Relaxed structures from a DFT study of gaseous W(C6H6)(CO)3; name: (benzene)tricarbonyltungsten

They can include metastable forms and fragments. An ion may have rearranged or come apart. Learned potentials proposed many of the starting structures.

The neutral form of W(C6H6)(CO)3 (9 C, 6 H, 3 O and 1 W atoms, singlet), relaxed in ωB97X-D3(BJ):
19
pbc="F F F"
W 0.611 -0.251 0.165
C -0.41 1.479 -1.003
C -0.728 0.271 -1.66
C -1.361 -0.792 -0.939
C -1.666 -0.632 0.43
C -1.344 0.594 1.098
C -0.719 1.641 0.386
H 0.087 2.283 -1.548
H -0.476 0.14 -2.713
H -1.591 -1.732 -1.443
H -2.131 -1.448 0.985
H -1.564 0.71 2.159
H -0.456 2.567 0.898
C 1.668 -1.579 -0.885
O 2.238 -2.347 -1.527
C 2.288 0.799 0.428
O 3.228 1.45 0.569
C 1.059 -1.28 1.816
O 1.267 -1.87 2.783

The cation of W(C6H6)(CO)3 (9 C, 6 H, 3 O and 1 W atoms, charge +1, doublet), relaxed in ωB97X-D3(BJ):
19
pbc="F F F"
W 0.572 -0.394 0.176
C -0.362 1.425 -0.984
C -0.795 0.282 -1.676
C -1.424 -0.774 -0.966
C -1.739 -0.614 0.416
C -1.415 0.596 1.082
C -0.672 1.583 0.412
H 0.182 2.211 -1.512
H -0.575 0.17 -2.74
H -1.703 -1.692 -1.487
H -2.256 -1.412 0.954
H -1.671 0.725 2.136
H -0.365 2.489 0.938
C 1.779 -1.567 -0.967
O 2.433 -2.213 -1.636
C 2.263 0.711 0.413
O 3.188 1.359 0.536
C 1.136 -1.218 1.95
O 1.422 -1.666 2.955

The anion of W(C6H6)(CO)3 (9 C, 6 H, 3 O and 1 W atoms, charge -1, doublet), relaxed in ωB97X-D3(BJ):
19
pbc="F F F"
W 0.703 -0.187 0.217
C -0.695 1.299 -1.165
C -1.217 0.037 -1.666
C -1.462 -0.981 -0.657
C -1.567 -0.648 0.699
C -1.254 0.681 1.167
C -0.797 1.64 0.188
H -0.295 2.035 -1.866
H -0.983 -0.269 -2.688
H -1.657 -2.011 -0.963
H -1.823 -1.421 1.427
H -1.356 0.95 2.218
H -0.458 2.623 0.525
C 1.875 -0.885 -1.199
O 2.544 -1.294 -2.065
C 2.194 0.867 0.893
O 3.08 1.49 1.344
C 1.38 -1.564 1.418
O 1.788 -2.363 2.174
